Relaxed surfaces of Sc3Se4 (Pm-3m)

Miller indices refer to the conventional cell with roughly a = 5.4 Å. A slab's termination, or an adsorbate's site, needn't be the most stable one. Unless it was free, the lattice is the bulk crystal's, which may come from another functional.

A (100) slab (9 Sc and 12 Se atoms), relaxed in r2SCAN+rVV10 with the first 7 atoms held:
21
Lattice="5.3822 0 0 0 5.3822 0 0 0 28.3555" pbc="T T F"
Se 2.691 0 12.832
Se 0 2.691 12.832
Sc 2.691 2.691 12.832
Se 0 0 15.523
Sc 2.691 0 15.523
Sc 0 2.691 15.523
Se 2.691 2.691 15.523
Se 2.691 0 7.446
Se 0 2.691 7.446
Sc 2.691 2.691 7.451
Sc 2.691 0 10.06
Sc 0 2.691 10.06
Se 2.691 2.691 10.114
Se 0 0 10.219
Se 2.691 0 18.221
Se 0 2.691 18.221
Sc 2.691 2.691 18.26
Sc 2.691 0 20.724
Sc 0 2.691 20.724
Se 2.691 2.691 21.08
Se 0 0 21.371

A (110) slab (12 Sc and 16 Se atoms), relaxed in r2SCAN+rVV10:
28
Lattice="5.3822 0 0 0 7.6116 0 0 0 30.1232" pbc="T T F"
Se 0 1.531 7.244
Sc 2.691 1.965 7.755
Se 2.691 7.549 9.317
Se 2.691 3.807 9.355
Sc 0 0.158 9.542
Se 0 5.675 11.156
Sc 2.691 1.902 11.293
Se 0 1.959 11.314
Sc 2.691 5.734 11.265
Se 2.691 0.008 13.156
Se 2.691 3.829 13.162
Sc 0 3.874 13.181
Sc 2.691 1.914 15.064
Se 0 1.961 15.072
Sc 2.691 5.72 15.06
Se 0 5.767 15.051
Sc 0 0.068 16.942
Se 2.691 0.023 16.961
Se 2.691 3.814 16.968
Sc 2.691 5.708 18.83
Se 0 5.764 18.81
Sc 2.691 1.929 18.858
Se 0 1.869 18.967
Sc 0 3.964 20.582
Se 2.691 0.002 20.768
Se 2.691 3.743 20.806
Sc 2.691 5.771 22.368
Se 0 5.337 22.879

A (310) slab (21 Sc and 28 Se atoms), relaxed in r2SCAN+rVV10 with the first 17 atoms held:
49
Lattice="5.3822 0 0 0 17.02 0 0 0 26.814" pbc="T T F"
Sc 0 5.106 11.705
Se 2.691 5.106 11.705
Se 2.691 13.616 11.705
Se 0 2.553 12.556
Sc 2.691 2.553 12.556
Se 0 11.063 12.556
Sc 2.691 11.063 12.556
Sc 0 0 13.407
Se 2.691 0 13.407
Se 2.691 8.51 13.407
Se 0 5.957 14.258
Sc 2.691 5.957 14.258
Se 0 14.467 14.258
Sc 2.691 14.467 14.258
Se 2.691 3.404 15.109
Sc 0 11.914 15.109
Se 2.691 11.914 15.109
Se 0 0.458 7.039
Sc 2.691 0.616 7.668
Se 2.691 15.146 8.225
Se 2.691 6.801 8.311
Sc 0 15.268 8.499
Se 0 12.552 8.71
Se 0 4.224 9.219
Sc 2.691 4.479 9.15
Sc 2.691 12.77 9.354
Se 2.691 1.696 9.925
Se 2.691 10.204 9.896
Sc 0 10.229 10.19
Sc 2.691 7.667 10.693
Se 0 7.702 10.83
Se 0 16.134 10.868
Sc 2.691 16.174 10.85
Se 0 0.819 15.949
Sc 2.691 9.347 15.927
Se 0 9.353 15.937
Sc 2.691 0.731 16.011
Sc 0 6.88 16.834
Se 2.691 15.318 16.807
Se 2.691 6.785 16.892
Sc 2.691 4.112 17.486
Sc 2.691 12.838 17.542
Se 0 12.782 17.629
Se 0 4.341 17.957
Sc 0 1.84 18.203
Se 2.691 10.348 18.474
Se 2.691 1.679 18.628
Sc 2.691 8.048 19.215
Se 0 7.583 19.504
